Relaxed point defects in Sc2GeSe4 (Fd-3m)

Each is one defect in a periodic cell, named by the atoms that it adds and removes. Nearby atoms may have rearranged, and its site needn't be the most stable one. Unless it was free, the lattice is the bulk crystal's, which may come from another functional.

One Ge vacancy (Ge9Sc20Se40), relaxed in r2SCAN+rVV10:
69
Lattice="0 -11.2532 0 11.2532 5.6266 5.6266 -5.6266 -5.6266 11.2532" pbc="T T T"
Se 0.113 -8.587 0.095
Ge 1.412 -4.207 1.428
Se 0.122 -11.169 2.686
Se 2.768 -8.506 2.749
Sc 0.136 -8.477 2.793
Sc 5.639 -2.928 2.824
Sc 2.824 0.114 2.801
Se -0.085 -5.755 2.893
Se 2.912 -2.669 2.893
Se 5.547 -0.145 2.912
Ge -1.413 -12.662 4.211
Se -0.073 -8.357 5.534
Se -2.665 -5.751 5.529
Se 8.525 -5.755 5.547
Se 5.528 -2.669 5.547
Se 2.893 -0.145 5.528
Sc -2.802 -8.445 5.629
Sc 0.113 -5.622 5.628
Sc 2.801 -2.928 5.616
Sc 5.616 0.114 5.639
Sc 8.304 2.776 5.647
Se 5.672 -8.506 5.691
Se 2.749 -5.561 5.672
Se 0.089 -2.912 5.73
Se 8.318 0.084 5.754
Ge 1.428 -9.86 7.028
Ge 7.028 -4.207 7.012
Se -2.938 -8.55 8.336
Sc 5.628 -8.445 8.327
Sc 2.793 -5.589 8.304
Se 0.095 -5.48 8.327
Se 2.686 -2.898 8.318
Se 8.327 2.667 8.345
Sc -0.008 -2.788 8.438
Sc 8.438 -0.026 8.448
Se 5.73 0.099 8.351
Sc -2.816 -11.248 8.452
Se 2.893 -8.311 8.525
Se 5.534 -5.709 8.513
Se 8.586 -2.74 8.522
Se -2.716 -13.942 8.589
Se -0.082 -11.326 8.586
Ge -1.398 -7.031 9.84
Ge 4.211 -1.404 9.853
Se 5.529 -8.316 11.105
Se 2.896 -5.7 11.107
Se -2.721 -11.336 11.18
Sc 5.629 -5.621 11.241
Se -0.08 -2.685 11.168
Sc 2.821 -8.414 11.255
Se -2.916 -5.528 11.342
Sc -2.814 -14.071 11.366
Sc 0.021 -11.216 11.389
Se 2.719 -11.107 11.366
Se 0.127 -8.524 11.375
Se 8.336 -5.517 11.378
Se 5.751 -2.923 11.357
Ge 1.385 -4.233 12.665
Ge 7.033 1.407 12.66
Se 5.73 -5.517 13.942
Se 0.064 -11.187 14.021
Se 2.725 -8.539 13.964
Sc 2.7 -11.249 14.066
Sc 5.615 -2.818 14.064
Se 2.886 -2.731 14.159
Se 5.478 -0.124 14.164
Ge 4.226 -7.036 15.482
Se 5.481 -2.74 16.798
Sc 5.629 -0.026 16.872

Mg in place of one Sc atom (Ge8MgSc15Se32, charge -1), relaxed in r2SCAN+rVV10:
56
Lattice="0 11.2532 0 -11.2532 0 0 0 0 11.2532" pbc="T T T"
Sc -8.434 2.815 0.004
Se -8.538 0.123 0.119
Se -11.128 2.714 0.116
Se -2.918 5.735 0.106
Se -5.518 8.334 0.106
Ge -4.202 1.378 1.383
Ge -9.871 7.047 1.383
Se -11.129 0.124 2.709
Se -8.533 2.72 2.721
Se -5.51 5.744 2.693
Se -2.922 8.332 2.692
Sc -8.443 0 2.81
Sc 0 2.811 2.808
Sc -2.811 5.628 2.803
Sc -5.625 8.442 2.803
Se -2.702 2.922 2.918
Se -0.119 5.52 2.934
Se -8.333 8.552 2.921
Se -5.736 11.133 2.933
Ge -7.025 4.228 4.222
Ge -1.382 9.869 4.202
Se -0.119 2.92 5.522
Se -2.706 5.517 5.511
Se -5.736 8.548 5.51
Se -8.333 11.133 5.524
Sc -2.817 2.811 5.622
Sc -0.002 5.625 5.627
Sc -8.441 8.435 5.625
Sc -5.629 11.251 5.626
Se -2.924 0.113 5.727
Se -5.522 2.7 5.738
Se -8.552 5.729 5.739
Se -11.138 8.328 5.729
Ge -9.864 1.387 7.048
Ge -4.224 7.029 7.025
Se -5.515 0.117 8.322
Se -2.919 2.7 8.323
Se -11.132 5.732 8.323
Se -8.549 8.329 8.326
Sc -2.805 0.001 8.441
Sc -5.623 2.812 8.445
Sc -8.437 5.625 8.446
Sc -11.248 8.445 8.443
Se -2.713 8.536 8.535
Se -0.115 11.134 8.537
Se -8.324 2.925 8.564
Se -5.735 5.514 8.55
Ge -1.378 4.203 9.868
Ge -7.048 9.873 9.868
Se -5.721 2.928 11.143
Se -8.321 5.528 11.142
Se -0.112 8.547 11.135
Se -2.704 11.139 11.132
Sc -5.62 5.631 11.25
Mg -11.248 0.006 11.251
Sc -2.804 8.447 11.251

One interstitial H atom (Ge8HSc16Se32, charge +1), relaxed in r2SCAN+rVV10:
57
Lattice="0 11.2532 0 -11.2532 0 0 0 0 11.2532" pbc="T T T"
Se -5.834 2.838 0.044
Se -8.411 5.418 0.043
Sc -5.694 5.557 0.242
Se -3.019 5.638 0.287
Se -5.611 8.233 0.287
Ge -4.177 1.392 1.393
Ge -9.86 7.072 1.391
Se -8.769 2.482 2.473
Se -0.072 11.183 2.575
Sc -0.116 2.674 2.672
Se -2.866 8.388 2.703
Sc -8.581 11.136 2.673
Se -5.834 0.041 2.844
Se -11.211 5.418 2.845
Sc -2.64 5.672 2.942
Sc -5.583 8.61 2.946
Se -2.758 3.002 3.011
Se -8.251 8.491 3.005
Se -5.404 5.844 3.053
H -7.65 3.599 3.626
Ge -1.431 9.819 4.286
Ge -6.739 4.516 4.532
Se -8.408 0.042 5.417
Se -11.21 2.844 5.415
Sc -5.696 0.241 5.559
Se -3.015 0.292 5.615
Sc -11.013 5.556 5.558
Se -2.433 5.604 5.612
Se -10.957 8.236 5.617
Se -5.642 8.82 5.618
Sc -2.639 2.941 5.678
Sc -8.306 8.611 5.673
Se -5.395 3.029 5.838
Se -8.226 5.858 5.842
Ge -4.309 6.938 6.941
Ge -9.856 1.396 7.067
Se -5.61 0.285 8.226
Se -10.964 5.642 8.224
Sc -0.056 8.309 8.302
Sc -2.941 11.196 8.301
Se -2.86 2.697 8.389
Se -8.553 8.39 8.385
Se -2.848 8.405 8.386
Se -0.264 10.986 8.383
Se -8.253 2.995 8.507
Sc -5.574 2.928 8.611
Sc -8.322 5.674 8.611
Se -5.655 5.595 8.823
Ge -1.424 4.27 9.83
Ge -6.983 9.826 9.831
Se -0.269 8.36 10.982
Se -2.894 10.979 10.981
Sc -8.584 2.67 11.138
Sc -0.198 11.055 11.067
Se -0.069 2.549 11.191
Sc -2.946 8.302 11.184
Se -8.702 11.185 11.191

One interstitial H atom (Ge8HSc16Se32, charge -1), loosely relaxed in r2SCAN+rVV10:
57
Lattice="0 11.2532 0 -11.2532 0 0 0 0 11.2532" pbc="T T T"
Sc -8.426 2.805 0
Sc -2.806 8.435 0.004
Se -8.5 0.097 0.097
Se -5.513 8.366 0.101
Se -11.075 2.64 0.173
Se -2.974 5.786 0.175
Ge -3.819 1.792 1.016
Ge -9.848 7.016 1.443
Se -11.073 0.099 2.702
Se -8.496 2.706 2.708
Se -5.511 5.788 2.707
Se -2.905 8.37 2.712
Sc -5.618 8.536 2.81
Sc -8.327 11.246 2.807
Se -5.658 11.205 2.848
Sc -11.194 2.809 2.863
Sc -2.798 5.673 2.864
Se -8.316 8.548 2.93
Se -2.627 2.986 2.981
Se -0.088 5.519 2.99
Ge -7.014 4.252 4.21
Ge -1.357 9.85 4.208
Se -5.741 8.548 5.504
Se -8.317 11.126 5.503
Sc -5.62 11.245 5.516
Sc -2.808 2.798 5.622
Se -0.099 2.898 5.557
Se -2.711 5.506 5.558
Sc -8.442 8.425 5.631
Se -2.908 0.09 5.689
Se -5.516 2.703 5.691
Sc -0.001 5.608 5.738
Se -8.56 5.725 5.757
Se -11.142 8.303 5.757
Ge -9.848 1.359 7.043
Ge -4.251 7.016 7.041
Se -5.518 0.092 8.264
Se -2.981 2.631 8.265
Se -8.56 8.305 8.33
Sc -5.67 2.803 8.386
Se -11.212 5.649 8.413
Sc -8.536 5.611 8.449
Sc -2.806 11.195 8.385
Se -8.364 2.902 8.547
Se -5.788 5.517 8.538
Sc -0.001 8.325 8.45
Se -0.096 11.072 8.538
Se -2.71 8.5 8.551
Ge -7.016 9.847 9.807
Ge -1.764 3.848 10.206
Se -5.78 2.983 11.072
Se -2.632 11.081 11.072
Se -8.359 5.511 11.156
Sc -5.666 5.671 11.249
Se -0.1 8.507 11.157
Sc -11.197 11.202 11.247
H -2.803 2.809 11.25

One interstitial H atom (Ge8HSc16Se32, atomic moments summing to 0.7 μB), loosely relaxed in r2SCAN+rVV10:
57
Lattice="0 11.2532 0 -11.2532 0 0 0 0 11.2532" pbc="T T T"
Se -5.808 2.846 0.005
Se -8.406 5.443 0.005
Sc -5.689 5.563 0.136
Se -2.993 5.666 0.182
Se -5.584 8.259 0.181
Ge -4.18 1.405 1.406
Ge -9.846 7.07 1.406
Se -8.684 2.567 2.575
Se -0.026 11.225 2.587
Sc -0.033 2.699 2.708
Se -2.857 8.394 2.658
Sc -8.551 11.219 2.707
Se -5.396 5.855 2.828
Se -5.807 0 2.855
Se -11.251 5.443 2.856
Sc -2.69 5.67 2.853
Sc -5.582 8.561 2.853
Se -2.723 2.975 2.98
Se -8.276 8.528 2.979
H -7.434 3.817 3.815
Ge -1.424 9.828 4.24
Ge -6.542 4.707 4.717
Se -0.007 2.85 5.448
Se -8.401 11.243 5.447
Se -2.556 5.543 5.545
Se -5.708 8.695 5.545
Sc -5.689 0.129 5.57
Sc -11.122 5.563 5.57
Se -2.994 0.187 5.652
Sc -2.699 2.857 5.671
Se -11.065 8.257 5.651
Sc -8.395 8.551 5.67
Se -5.404 2.824 5.85
Se -8.427 5.845 5.849
Ge -4.316 6.935 6.941
Ge -9.844 1.407 7.065
Se -5.578 0.187 8.25
Se -11.065 5.674 8.25
Sc -0.07 8.351 8.34
Sc -2.901 11.182 8.34
Se -2.862 2.666 8.392
Se -8.586 8.389 8.39
Se -2.823 8.429 8.409
Se -0.222 11.031 8.426
Sc -5.585 2.849 8.562
Se -8.285 2.966 8.551
Sc -8.403 5.667 8.562
Se -5.718 5.533 8.706
Ge -1.417 4.235 9.836
Ge -7.015 9.833 9.834
Se -0.227 8.412 11.019
Se -2.839 11.023 11.019
Sc -0.154 11.097 11.106
Se -0.028 2.572 11.239
Sc -8.558 2.693 11.227
Sc -2.904 8.346 11.165
Se -8.679 11.222 11.237

One Sc vacancy (Ge10Sc19Se40), relaxed in r2SCAN+rVV10:
69
Lattice="0 -11.2532 0 11.2532 5.6266 5.6266 -5.6266 -5.6266 11.2532" pbc="T T T"
Se 0.042 -8.505 0.136
Ge 1.374 -4.241 1.322
Se 2.672 -8.578 2.671
Se 0.086 -11.139 2.773
Sc -0.039 -8.436 2.8
Sc 2.789 -0.03 2.774
Se 2.933 -2.724 2.922
Se 5.565 -0.091 2.891
Se -0.118 -5.685 2.986
Ge -1.279 -12.564 4.221
Ge 4.24 -7.074 4.197
Se -0.113 -8.253 5.543
Se 8.596 -5.663 5.49
Se 5.598 -2.7 5.507
Se 3.002 -0.09 5.53
Se -2.755 -5.61 5.606
Sc 2.897 -2.794 5.622
Sc 5.717 0.029 5.601
Sc 8.596 2.93 5.63
Se -2.851 -11.1 5.702
Se 5.838 -8.525 5.719
Sc -2.805 -8.406 5.652
Sc 0.083 -5.578 5.659
Se 0.183 -2.892 5.729
Se 8.42 0.165 5.75
Se 2.777 -5.513 5.761
Ge 1.441 -9.842 7.02
Ge 7.11 -4.282 6.974
Se 5.785 0.128 8.312
Se -2.799 -14.084 8.403
Sc -2.797 -11.241 8.4
Se -2.82 -8.536 8.359
Sc 5.731 -8.457 8.399
Se 0.164 -5.53 8.355
Sc 0.044 -2.861 8.418
Se 2.752 -2.945 8.365
Sc 8.463 0.067 8.417
Se 8.428 2.778 8.351
Se -0.097 -11.422 8.503
Sc 2.888 -5.667 8.479
Se 3.01 -8.377 8.581
Se 5.585 -5.781 8.605
Se 8.522 -2.634 8.583
Ge -1.391 -6.958 9.941
Ge 4.256 -1.403 9.859
Se -2.724 -11.458 11.059
Se -0.187 -2.768 11.098
Sc -2.943 -14.198 11.227
Sc -0.044 -11.331 11.221
Se 5.633 -8.432 11.226
Se 2.983 -5.803 11.192
Se 0.094 -8.588 11.338
Sc 2.799 -8.519 11.298
Sc 5.695 -5.607 11.305
Se 2.671 -11.196 11.355
Se -2.918 -5.595 11.359
Se 5.763 -2.929 11.392
Ge 6.995 1.35 12.649
Ge 1.452 -4.195 12.655
Se 0.1 -11.175 13.933
Se 2.699 -8.545 13.954
Se 5.796 -5.488 13.97
Sc 2.841 -11.206 14.098
Sc 0.006 -8.449 14.053
Sc 5.74 -2.766 14.135
Se 5.672 0.042 14.111
Se 3.038 -2.649 14.184
Ge 4.302 -7.026 15.55
Se 5.634 -2.692 16.785

Si in place of one Sc atom (Ge8Sc15Se32Si, charge +1), relaxed in r2SCAN+rVV10:
56
Lattice="0 11.2532 0 -11.2532 0 0 0 0 11.2532" pbc="T T T"
Si -11.249 0.002 0
Sc -2.789 8.465 0.036
Se -8.74 0.054 0.053
Se -11.194 2.51 0.051
Se -2.905 5.772 0.117
Se -5.483 8.348 0.118
Ge -4.208 1.391 1.381
Ge -9.86 7.043 1.382
Se -11.191 0.06 2.48
Se -8.557 2.695 2.669
Se -5.514 5.74 2.702
Sc -0.009 2.806 2.792
Sc -2.813 5.622 2.821
Sc -5.631 8.441 2.823
Se -2.893 8.36 2.752
Sc -8.445 11.243 2.794
Se -2.727 2.891 2.903
Se -0.11 5.496 2.912
Se -8.361 8.526 2.907
Se -5.756 11.144 2.914
Ge -7.039 4.212 4.211
Ge -1.379 9.872 4.213
Se -0.091 2.902 5.479
Se -2.704 5.5 5.518
Se -5.752 8.548 5.52
Se -8.35 11.161 5.481
Sc -2.803 2.798 5.622
Sc -0.001 5.623 5.626
Sc -8.455 8.448 5.624
Sc -5.629 11.252 5.628
Se -5.505 2.703 5.733
Se -8.549 5.745 5.732
Se -2.908 0.086 5.767
Se -11.166 8.343 5.768
Ge -9.866 1.386 7.038
Ge -4.207 7.045 7.037
Se -5.495 0.113 8.342
Se -2.888 2.726 8.339
Se -11.139 5.752 8.342
Se -8.527 8.361 8.341
Sc -5.615 2.818 8.43
Sc -8.434 5.634 8.429
Sc -2.804 0.01 8.453
Se -8.352 2.898 8.507
Se -5.731 5.521 8.545
Sc -11.242 8.444 8.455
Se -2.692 8.559 8.588
Se -0.053 11.195 8.77
Ge -1.393 4.212 9.869
Ge -7.04 9.859 9.866
Se -5.757 2.914 11.135
Se -8.34 5.492 11.134
Sc -8.45 2.799 11.22
Se -0.046 8.746 11.191
Se -2.502 11.207 11.191
Sc -5.622 5.631 11.251

Si in place of one Sc atom (Ge16Sc31Se64Si, charge -1), relaxed in r2SCAN+rVV10:
112
Lattice="-11.2532 0 11.2532 0 11.2532 11.2532 -11.2532 11.2532 0" pbc="T T T"
Sc -5.626 5.625 0.01
Si -11.257 11.249 0.011
Se -5.519 5.737 2.716
Se -11.159 11.359 2.703
Sc -2.813 5.621 2.821
Sc -5.637 8.445 2.82
Sc -8.468 11.249 2.819
Sc -11.259 14.045 2.824
Se -2.711 2.922 2.937
Se -8.339 8.547 2.931
Ge -7.033 4.217 4.229
Ge -12.635 9.865 4.214
Se -2.703 5.527 5.53
Se -5.731 8.551 5.525
Se -8.324 11.143 5.537
Se -11.369 14.184 5.537
Sc -11.255 5.629 5.631
Sc -8.437 8.44 5.633
Sc -16.876 11.251 5.631
Sc -5.617 11.252 5.64
Sc -14.067 14.069 5.637
Sc -11.253 16.887 5.64
Se -5.518 2.702 5.749
Se -8.547 5.732 5.745
Se -11.133 8.328 5.746
Se -14.173 11.367 5.744
Ge -4.223 7.032 7.048
Ge -9.843 12.663 7.041
Se -11.152 5.728 8.335
Se -8.548 8.317 8.339
Se -16.774 11.35 8.337
Se -5.505 11.361 8.341
Se -14.188 13.956 8.343
Se -11.138 16.993 8.342
Sc -11.251 8.431 8.445
Sc -14.071 11.253 8.446
Sc -8.453 5.611 8.452
Se -2.697 8.552 8.539
Sc -16.896 14.051 8.454
Sc -5.614 14.061 8.453
Sc -8.439 16.884 8.451
Sc -11.242 19.711 8.467
Se -8.347 2.906 8.557
Se -5.749 5.504 8.559
Se -13.957 8.547 8.558
Se -11.362 11.144 8.556
Se -8.322 14.177 8.558
Ge -7.03 9.846 9.847
Ge -12.623 4.196 9.898
Ge -18.308 9.873 9.893
Ge -12.656 15.472 9.851
Se -8.345 5.505 11.154
Sc -2.803 8.445 11.242
Se -11.369 8.547 11.151
Se -13.961 11.141 11.154
Se -2.674 11.132 11.159
Se -17.004 14.163 11.154
Se -5.735 14.178 11.15
Se -8.328 16.772 11.151
Se -11.369 19.845 11.151
Sc -14.072 8.432 11.264
Sc -11.254 11.25 11.263
Sc -19.723 14.036 11.27
Sc -8.435 14.069 11.26
Sc -16.891 16.868 11.257
Se -11.152 2.638 11.388
Se -14.177 5.728 11.373
Se -16.774 8.326 11.374
Se -5.523 8.323 11.357
Se -19.849 11.355 11.379
Se -8.548 11.36 11.37
Se -11.138 13.953 11.374
Se -14.18 16.977 11.358
Ge -4.198 12.635 12.636
Ge -9.879 18.306 12.632
Ge -9.85 7.026 12.67
Ge -15.481 12.658 12.672
Se -14.174 19.582 13.95
Se -14.183 8.326 13.965
Se -11.146 11.358 13.971
Se -19.804 13.956 13.98
Se -8.551 13.954 13.964
Se -16.772 16.986 13.957
Sc -5.617 8.443 14.059
Sc -8.435 11.249 14.077
Sc -11.258 14.071 14.079
Sc -14.064 16.886 14.061
Se -11.365 5.516 14.187
Se -8.325 8.545 14.184
Se -16.995 11.147 14.187
Se -5.731 11.147 14.176
Se -13.96 14.179 14.188
Se -11.362 16.776 14.178
Ge -12.662 9.84 15.488
Ge -18.285 15.469 15.484
Se -8.325 11.143 16.778
Se -11.367 14.184 16.777
Se -13.962 16.777 16.77
Se -16.984 19.799 16.765
Sc -14.062 14.069 16.895
Sc -19.687 19.695 16.892
Se -11.132 8.338 17.002
Se -14.164 11.366 17.001
Se -16.764 13.952 17.003
Se -19.803 16.988 16.997
Ge -9.878 12.63 18.308
Ge -15.475 18.285 18.292
Se -14.162 13.964 19.602
Se -19.789 19.585 19.595
Sc -14.038 11.26 19.723
Se -16.987 16.767 19.81
Se -11.345 11.146 19.865

Si in place of one Sc atom (Ge16Sc31Se64Si, atomic moments summing to 0.6 μB), relaxed in r2SCAN+rVV10:
112
Lattice="-11.2532 0 11.2532 0 11.2532 11.2532 -11.2532 11.2532 0" pbc="T T T"
Si -0.001 0 -0.001
Sc -5.627 5.624 0.003
Se -11.186 11.327 2.574
Se -5.519 5.733 2.709
Sc -0.017 2.787 2.797
Sc -2.818 5.619 2.806
Sc -5.633 8.434 2.807
Sc -8.468 11.23 2.793
Se -2.725 2.908 2.913
Se -8.349 8.526 2.908
Ge -7.031 4.22 4.225
Ge -12.634 9.868 4.213
Se -2.703 5.514 5.517
Se -5.74 8.552 5.515
Se -8.343 11.14 5.502
Se -11.368 14.164 5.503
Sc -11.253 5.626 5.628
Sc -8.448 8.432 5.625
Sc -16.879 11.25 5.628
Sc -5.625 11.252 5.63
Sc -14.074 14.055 5.626
Sc -11.253 16.878 5.629
Se -5.519 2.7 5.738
Se -8.547 5.731 5.738
Se -11.143 8.32 5.736
Se -14.18 11.354 5.735
Ge -4.214 7.039 7.043
Ge -9.846 12.658 7.033
Se -11.153 5.726 8.327
Se -8.55 8.32 8.333
Se -16.776 11.348 8.33
Se -5.495 11.362 8.347
Se -14.184 13.952 8.33
Se -11.143 17.001 8.35
Sc -8.454 5.616 8.437
Sc -11.256 8.429 8.435
Sc -14.074 11.246 8.437
Sc -16.889 14.05 8.436
Se -8.351 2.901 8.528
Se -13.961 8.544 8.549
Se -11.362 11.143 8.546
Sc -5.62 14.069 8.453
Sc -8.435 16.882 8.453
Se -5.743 5.509 8.551
Se -2.687 8.568 8.563
Se -8.327 14.178 8.552
Ge -7.03 9.844 9.848
Ge -12.632 4.206 9.88
Ge -18.301 9.866 9.876
Ge -12.66 15.466 9.851
Se -8.348 5.496 11.145
Se -11.368 8.544 11.144
Se -13.963 11.142 11.148
Se -17.01 14.162 11.142
Se -5.732 14.182 11.149
Sc -8.464 2.786 11.24
Se -2.571 11.169 11.187
Se -8.324 16.773 11.151
Se -11.335 19.939 11.177
Se -11.173 2.559 11.337
Sc -14.075 8.43 11.253
Sc -11.254 11.25 11.257
Se -19.936 11.33 11.328
Sc -8.431 14.071 11.259
Sc -16.882 16.876 11.255
Sc -14.043 19.711 11.27
Se -14.183 5.728 11.36
Se -16.775 8.32 11.364
Se -5.499 8.338 11.367
Se -8.544 11.359 11.365
Se -11.138 13.956 11.37
Se -14.162 17.001 11.364
Ge -4.205 12.636 12.637
Ge -9.874 18.296 12.632
Ge -9.847 7.032 12.662
Ge -15.477 12.658 12.663
Se -19.819 13.934 13.948
Se -14.178 8.324 13.96
Se -11.146 11.358 13.967
Se -8.547 13.957 13.963
Se -16.766 16.991 13.958
Se -14.158 19.598 13.98
Sc -8.434 11.255 14.075
Sc -11.25 14.071 14.077
Sc -14.054 16.885 14.072
Sc -16.872 19.703 14.073
Se -11.364 5.498 14.163
Se -8.323 8.549 14.182
Se -17.01 11.141 14.166
Se -5.73 11.152 14.18
Se -13.957 14.18 14.18
Se -11.355 16.775 14.182
Ge -12.662 9.843 15.482
Ge -18.293 15.462 15.468
Se -8.324 11.148 16.776
Se -11.362 14.184 16.776
Se -13.959 16.772 16.772
Se -16.988 19.802 16.772
Sc -14.058 14.071 16.887
Sc -19.686 19.7 16.887
Se -11.138 8.34 17.012
Se -14.161 11.364 17.014
Se -16.765 13.951 16.998
Se -19.803 16.988 16.996
Ge -9.873 12.633 18.296
Ge -15.476 18.282 18.287
Se -14.156 13.977 19.606
Se -19.781 19.594 19.6
Sc -14.04 11.272 19.724
Sc -22.488 19.71 19.721
Se -16.988 16.77 19.803
Se -11.32 11.173 19.943

Si in place of one Sc atom (Ge8Sc15Se32Si, charge +1), relaxed in HSE06:
56
Lattice="0 11.2532 0 -11.2532 0 0 0 0 11.2532" pbc="T T T"
Sc -5.62 5.634 -0.001
Sc -2.788 8.464 0.044
Se -8.759 0.055 0.056
Se -11.195 2.49 0.053
Se -2.905 5.771 0.122
Se -5.482 8.35 0.124
Ge -4.206 1.391 1.385
Ge -9.86 7.044 1.386
Se -11.189 0.063 2.448
Se -8.567 2.684 2.648
Se -5.51 5.742 2.7
Sc -0.013 2.805 2.789
Sc -2.813 5.62 2.822
Sc -5.634 8.44 2.825
Se -2.902 8.352 2.754
Sc -8.447 11.239 2.793
Se -2.725 2.894 2.91
Se -0.116 5.492 2.917
Se -8.359 8.528 2.911
Se -5.76 11.136 2.919
Ge -7.045 4.208 4.204
Ge -1.38 9.871 4.207
Se -0.095 2.9 5.479
Se -2.705 5.495 5.516
Se -5.757 8.548 5.519
Se -8.351 11.158 5.483
Sc -2.801 2.798 5.622
Sc -0.001 5.62 5.626
Sc -8.454 8.45 5.623
Sc -5.63 11.252 5.628
Se -5.498 2.703 5.733
Se -8.55 5.753 5.733
Se -2.908 0.091 5.769
Se -11.161 8.341 5.77
Ge -9.867 1.386 7.048
Ge -4.203 7.048 7.045
Se -5.489 0.119 8.338
Se -2.89 2.725 8.333
Se -11.134 5.758 8.336
Se -8.528 8.358 8.333
Sc -5.613 2.817 8.428
Sc -8.435 5.635 8.428
Sc -2.801 0.015 8.459
Se -8.342 2.906 8.501
Se -5.735 5.517 8.55
Sc -11.238 8.447 8.461
Se -2.682 8.571 8.604
Se -0.061 11.187 8.788
Ge -1.389 4.208 9.864
Ge -7.044 9.862 9.862
Se -5.761 2.916 11.13
Se -8.336 5.489 11.13
Si -11.245 0.005 11.245
Sc -8.454 2.796 11.209
Se -0.046 8.772 11.199
Se -2.476 11.205 11.198

Si in place of one Sc atom (Ge8Sc15Se32Si, atomic moments summing to 0.6 μB), relaxed in HSE06:
56
Lattice="0 11.2532 0 -11.2532 0 0 0 0 11.2532" pbc="T T T"
Sc -5.63 5.623 0.001
Sc -2.785 8.464 0.015
Si -11.25 11.251 0.006
Se -8.689 0.064 0.096
Se -11.183 2.553 0.094
Se -2.92 5.757 0.109
Se -5.494 8.332 0.111
Ge -4.205 1.386 1.388
Ge -9.862 7.043 1.389
Se -11.165 0.081 2.554
Se -8.555 2.693 2.691
Se -5.503 5.747 2.696
Se -2.902 8.344 2.718
Sc -0.008 2.792 2.804
Sc -2.807 5.628 2.807
Sc -5.619 8.444 2.81
Sc -8.453 11.24 2.806
Se -2.717 2.915 2.926
Se -0.112 5.493 2.923
Se -8.33 8.533 2.929
Se -5.752 11.139 2.928
Ge -7.032 4.215 4.218
Ge -1.372 9.876 4.213
Se -0.101 2.929 5.501
Se -2.697 5.522 5.509
Se -5.727 8.553 5.513
Se -8.319 11.148 5.504
Sc -5.611 0.002 5.63
Sc -2.801 2.818 5.634
Sc -11.248 5.637 5.625
Sc -8.431 8.447 5.635
Se -5.502 2.704 5.748
Se -8.546 5.745 5.745
Se -2.903 0.117 5.766
Se -11.132 8.344 5.765
Ge -9.875 1.374 7.047
Ge -4.211 7.038 7.047
Se -5.482 0.116 8.331
Se -2.91 2.728 8.343
Se -11.136 5.764 8.327
Se -8.524 8.336 8.343
Sc -5.626 2.807 8.447
Sc -8.445 5.621 8.445
Sc -2.785 0.017 8.466
Se -8.348 2.898 8.534
Sc -11.233 8.46 8.465
Se -5.75 5.501 8.562
Se -2.685 8.564 8.567
Se -0.074 11.172 8.73
Ge -1.377 4.21 9.875
Ge -7.039 9.872 9.874
Se -5.763 2.915 11.144
Se -8.338 5.485 11.143
Sc -8.467 2.779 11.242
Se -0.068 8.683 11.173
Se -2.558 11.18 11.175

Si in place of one Sc atom (Ge8Sc15Se32Si, charge -1), relaxed in HSE06:
56
Lattice="0 11.2532 0 -11.2532 0 0 0 0 11.2532" pbc="T T T"
Sc -8.489 2.762 0.022
Si -0.008 11.244 0.04
Se -2.946 5.729 0.086
Se -5.524 8.309 0.086
Se -8.596 0.082 0.17
Se -11.169 2.65 0.167
Ge -4.205 1.386 1.39
Ge -9.865 7.047 1.391
Se -11.128 0.124 2.723
Se -8.546 2.708 2.736
Se -5.509 5.746 2.679
Se -2.917 8.335 2.668
Sc -0.006 2.807 2.842
Sc -2.813 5.641 2.784
Sc -5.612 8.443 2.785
Sc -8.444 11.249 2.845
Se -0.119 5.524 2.93
Se -5.728 11.137 2.934
Se -2.711 2.943 2.951
Se -8.308 8.545 2.953
Ge -7.024 4.227 4.231
Ge -1.369 9.882 4.222
Se -0.119 2.98 5.544
Se -2.707 5.561 5.498
Se -5.691 8.547 5.5
Se -8.272 11.133 5.548
Sc -5.577 -0.001 5.629
Sc -2.807 2.851 5.648
Sc -0.001 5.674 5.625
Sc -8.401 8.444 5.649
Se -2.88 0.154 5.757
Se -5.51 2.7 5.755
Se -8.552 5.741 5.752
Se -11.097 8.37 5.756
Ge -9.894 1.357 7.043
Ge -4.222 7.03 7.051
Se -5.48 0.105 8.317
Se -11.147 5.766 8.314
Se -2.938 2.736 8.353
Se -8.516 8.308 8.352
Sc -2.777 0.024 8.469
Sc -5.648 2.786 8.458
Sc -8.466 5.6 8.455
Sc -11.227 8.469 8.468
Se -2.684 8.567 8.527
Se -8.372 2.876 8.554
Se -5.78 5.472 8.561
Se -0.095 11.152 8.669
Ge -1.368 4.209 9.885
Ge -7.043 9.884 9.883
Se -5.771 2.902 11.149
Se -8.353 5.48 11.146
Se -0.108 8.559 11.141
Se -2.685 11.143 11.141
Sc -5.654 5.601 11.24
Sc -2.799 8.453 11.23

As in place of one Se atom (AsGe8Sc16Se31, charge -1), relaxed in r2SCAN+rVV10:
56
Lattice="0 11.2532 0 -11.2532 0 0 0 0 11.2532" pbc="T T T"
Sc -11.238 0.022 0.008
Sc -2.805 8.456 0.004
Se -8.535 0.126 0.115
Se -11.126 2.724 0.114
Sc -8.409 2.842 0.075
Se -2.908 5.747 0.088
Se -5.513 8.343 0.087
Ge -4.223 1.419 1.418
Ge -9.835 7.03 1.416
Se -11.125 0.136 2.697
Se -5.524 5.729 2.65
Se -2.934 8.329 2.699
Sc -8.415 0.089 2.829
Sc -11.165 2.847 2.83
As -8.492 2.76 2.75
Sc -2.838 5.618 2.793
Sc -5.646 8.413 2.792
Se -2.681 2.919 2.906
Se -0.144 5.552 2.937
Se -8.347 8.571 2.912
Se -5.713 11.107 2.93
Ge -7.072 4.183 4.173
Ge -1.399 9.854 4.198
Se -0.139 2.934 5.542
Se -2.739 5.511 5.505
Se -5.747 8.515 5.502
Se -8.325 11.115 5.539
Sc -2.84 2.8 5.599
Sc -0.024 5.634 5.63
Sc -8.459 8.413 5.608
Sc -5.624 11.231 5.621
Se -2.913 0.09 5.736
Se -5.532 2.663 5.712
Se -8.593 5.722 5.718
Se -11.165 8.342 5.748
Ge -9.834 1.419 7.023
Ge -4.224 7.034 7.028
Se -5.502 0.096 8.325
Se -2.934 2.703 8.304
Se -11.159 5.751 8.336
Se -8.552 8.319 8.315
Sc -2.803 0.004 8.442
Sc -5.641 2.799 8.406
Sc -8.453 5.611 8.411
Se -5.746 5.506 8.516
Sc -11.251 8.453 8.452
Se -8.336 2.917 8.564
Se -2.696 8.559 8.561
Se -0.102 11.154 8.558
Ge -1.407 4.205 9.84
Ge -7.049 9.85 9.839
Se -5.699 2.93 11.109
Se -8.318 5.55 11.111
Se -2.696 11.163 11.148
Sc -5.619 5.632 11.228
Se -0.099 8.565 11.156
